Relaxed structures from a DFT study of the aqueous cleavage of the Si-N bond of SiF-NH at a corner of the cage Si4(NH)6, whose other corners bear H (a cluster model of silicon nitride) by HF with H3O⁺; 3 further explicit waters, its parts already together

They can include metastable forms and fragments. Learned potentials proposed many of the starting structures.

The reactants' complex (2 F, 19 H, 6 N, 4 O and 4 Si atoms, charge +1, singlet), relaxed in B3LYP-D4 in a continuum of water:
35
pbc="F F F"
F 2.891 -0.425 -1.185
Si 1.575 -1.112 -0.587
N 1.569 -2.819 -0.759
Si 0.171 -3.655 -0.145
N 0.114 -3.213 1.549
Si 0.131 -1.536 1.898
N -1.354 -0.849 0.979
Si -1.313 -1.199 -0.858
N -1.179 -2.904 -0.95
N 0.169 -0.53 -1.381
N 1.461 -0.785 1.11
F 1.626 2.198 1.466
O 2.204 2.856 -0.743
O -1.08 1.934 1.538
O 0.112 2.275 -2.238
O -2.128 2.79 -0.842
H 2.438 -3.251 -0.429
H 0.193 -5.113 -0.322
H -0.439 -3.801 2.177
H -0.049 -1.179 3.309
H -2.222 -1.228 1.386
H -2.524 -0.617 -1.443
H -2.05 -3.439 -0.962
H 0.163 0.441 -1.73
H 1.616 0.194 1.386
H -0.11 2.09 1.578
H 1.42 2.692 -1.35
H 2.39 3.807 -0.785
H 1.886 2.508 0.485
H -1.381 0.183 1.157
H -1.439 2.275 2.371
H 0.067 2.592 -3.153
H -0.741 2.545 -1.801
H -2.389 3.721 -0.783
H -1.798 2.554 0.059

The products' complex (2 F, 19 H, 6 N, 4 O and 4 Si atoms, charge +1, singlet), relaxed in B3LYP-D4 in a continuum of water:
35
pbc="F F F"
F -1.332 -2.627 -1.029
Si -1.561 -1.067 -0.342
N -1.939 0.645 0.598
Si -0.733 1.983 0.652
N -0.572 2.351 -1.018
Si 0.263 1.103 -1.907
N 1.871 1.009 -1.25
Si 2.168 0.899 0.418
N 0.752 1.374 1.26
N 2.452 -0.855 0.913
N -0.633 -0.334 -1.594
F -3.178 -1.191 -0.56
O -0.988 -1.602 1.136
O 0.767 -1.019 3.222
O -3.291 2.405 -2.136
O 1.514 -2.867 -0.892
H -2.21 0.364 1.549
H -1.283 3.072 1.471
H -0.236 3.298 -1.216
H 0.365 1.381 -3.347
H 2.666 0.973 -1.891
H 3.41 1.554 0.855
H 0.773 1.186 2.267
H 2.013 -1.044 1.844
H 2.039 -1.551 0.245
H 3.45 -1.088 0.991
H 0.55 -2.968 -1.002
H 1.822 -3.737 -0.594
H 0.77 -1.785 3.816
H 0.024 -1.178 2.598
H -0.35 -1.058 -2.259
H -0.728 -2.536 1.127
H -3.457 1.469 -2.326
H -2.373 2.419 -1.786
H -2.803 1.023 0.185

An intermediate (2 F, 19 H, 6 N, 4 O and 4 Si atoms, charge +1, singlet), relaxed in B3LYP-D4 in a continuum of water:
35
pbc="F F F"
F -2.986 1.048 -0.993
Si -2.465 0.211 0.375
N -1.946 -1.218 -0.453
Si -0.406 -1.925 -0.193
N 0.747 -0.482 -0.161
Si 0.395 0.789 1.139
N 0.461 -0.103 2.602
Si -0.537 -1.505 2.701
N -0.279 -2.586 1.383
N -2.116 -0.814 2.246
N -1.2 1.314 0.803
F -3.955 0.324 1.02
O 3.567 -0.749 0.084
O -1.322 2.462 -2.719
O 0.871 0.869 -2.645
O 3.439 1.346 -1.698
H -2.263 -1.261 -1.425
H 0.014 -2.828 -1.269
H 1.739 -0.796 -0.033
H 1.4 1.849 1.024
H 1.325 -0.071 3.147
H -0.476 -2.167 4.01
H 0.312 -3.408 1.518
H -2.423 -0.118 2.934
H -1.244 2.203 0.299
H -1.952 2.026 -2.112
H 4.016 -1.495 -0.34
H 3.63 -0.004 -0.565
H -2.841 -1.539 2.235
H 0.843 0.326 -3.447
H -1.181 3.344 -2.343
H 0.74 -0.016 -1.102
H 0.094 1.484 -2.705
H 2.523 1.278 -2.056
H 3.474 2.209 -1.258

An intermediate (2 F, 19 H, 6 N, 4 O and 4 Si atoms, charge +1, singlet), relaxed in B3LYP-D4 in a continuum of water:
35
pbc="F F F"
F -1.989 1.979 -0.477
Si -0.823 0.86 -0.276
N -1.442 0.287 -2.192
Si -0.718 -1.087 -3.088
N 0.939 -0.62 -3.118
Si 1.658 -0.208 -1.615
N 1.326 -1.685 -0.544
Si -0.47 -2.13 -0.367
N -1.013 -2.366 -1.975
N -1.162 -0.724 0.322
N 0.793 1.066 -0.868
F 1.998 -1.298 1.958
O -0.507 1.583 1.334
O -1.374 3.9 2.097
O 1.741 1.182 2.392
O -0.344 -1.574 3.166
H -2.452 0.137 -2.082
H -1.285 -1.326 -4.42
H 1.541 -0.987 -3.857
H 3.107 0.003 -1.668
H 1.693 -1.522 0.45
H -0.553 -3.321 0.482
H -1.116 -3.322 -2.321
H -1.163 -0.782 1.349
H 1.375 1.704 -0.323
H 1.906 0.195 2.253
H 1.846 -2.493 -0.915
H 0.408 1.424 1.811
H 0.562 -1.489 2.773
H -1.261 4.588 1.421
H -2.326 3.897 2.291
H -0.874 2.493 1.591
H 1.736 1.32 3.352
H -0.407 -0.841 3.796
H -1.351 1.155 -2.734

An intermediate (2 F, 19 H, 6 N, 4 O and 4 Si atoms, charge +1, singlet), relaxed in B3LYP-D4 in a continuum of water:
35
pbc="F F F"
F 0.364 -1.848 1.487
Si -0.172 -0.914 0.273
N -1.466 -1.297 -0.774
Si -2.498 -0.041 -1.397
N -3.405 0.551 -0.043
Si -2.504 1.252 1.231
N -1.486 2.495 0.61
Si -0.487 2.057 -0.716
N -1.459 1.282 -1.893
N 0.602 0.741 0.027
N -1.335 -0.074 1.641
F 1.037 1.148 2.533
O 1.079 -1.712 -0.76
O 3.236 -0.201 2.457
O 3.395 -1.734 0.256
O 1.133 -0.826 -3.194
H -1.254 -2.029 -1.455
H -3.326 -0.528 -2.507
H -4.283 1.023 -0.273
H -3.273 1.663 2.41
H -1.112 3.186 1.266
H 0.407 3.102 -1.219
H -1.025 1.18 -2.814
H 0.895 1.059 1.016
H -1.819 -0.852 2.106
H -0.646 0.296 2.327
H 2.042 -1.772 -0.366
H 1.468 0.652 -0.518
H 1.131 -1.413 -1.73
H 3.288 -0.735 3.264
H 2.378 0.314 2.534
H 3.678 -2.619 0.534
H 3.348 -1.189 1.094
H 0.281 -0.971 -3.636
H 1.79 -1.248 -3.771

An intermediate (2 F, 19 H, 6 N, 4 O and 4 Si atoms, charge +1, singlet), relaxed in B3LYP-D4 in a continuum of water:
35
pbc="F F F"
F 1.85 1.607 1.364
Si 0.619 0.591 0.84
N 0.927 0.869 -0.855
Si -0.263 1.671 -1.855
N -1.529 0.52 -2.105
Si -2.373 0.005 -0.708
N -2.971 1.369 0.16
Si -1.844 2.609 0.505
N -0.954 2.972 -0.906
N -0.627 1.741 1.642
N -1.012 -0.588 0.319
F 0.092 -3.119 -1.041
O 1.221 -0.669 1.697
O 0.353 -3.21 1.684
O 3.513 -1.786 0.381
O 1.826 -1.665 -1.729
H 1.829 1.348 -0.948
H 0.341 2.175 -3.095
H -2.095 0.662 -2.945
H -3.394 -1.026 -0.926
H -3.771 1.255 0.786
H -2.357 3.758 1.255
H -0.428 3.85 -0.888
H 0.896 -2.472 -1.379
H -0.601 -1.419 -0.132
H -1.395 -0.939 1.207
H -0.084 2.443 2.164
H -1.165 1.237 2.363
H 0.825 -1.582 1.707
H 0.293 -3.38 0.719
H 1.082 -3.768 1.997
H 2.884 -1.332 0.98
H 4.293 -1.211 0.347
H 1.468 -0.752 -1.554
H 2.55 -1.763 -1.051

An intermediate (2 F, 19 H, 6 N, 4 O and 4 Si atoms, charge +1, singlet), relaxed in B3LYP-D4 in a continuum of water:
35
pbc="F F F"
F 3.155 -0.73 1.286
Si 2.082 0.448 0.69
N 2.393 -0.513 -1.11
Si 1.138 -1.091 -2.253
N 0.217 0.331 -2.528
Si -0.416 1.136 -1.144
N -1.481 -0.178 -0.367
Si -0.588 -1.684 0.066
N 0.208 -2.219 -1.337
N 0.625 -1.053 1.187
N 0.795 1.457 -0.029
F 3.368 1.443 0.247
O 1.838 1.119 2.256
O -2.461 0.659 2.085
O -3.36 -1.049 -2.293
O -0.46 2.024 3.305
H 3.007 0.161 -1.582
H 1.709 -1.698 -3.461
H -0.367 0.337 -3.368
H -1.31 2.256 -1.459
H -1.933 0.206 0.509
H -1.495 -2.672 0.659
H 0.235 -3.216 -1.555
H 0.193 -0.609 2.005
H 0.683 2.332 0.483
H 1.195 -1.819 1.565
H -2.253 -0.433 -1.03
H -0.49 2.977 3.132
H 2.471 0.816 2.921
H -1.758 1.201 2.533
H -3.262 1.204 2.104
H -2.925 -1.044 -3.161
H -4.162 -0.519 -2.417
H 0.4 1.715 2.913
H 3.007 -1.295 -0.855
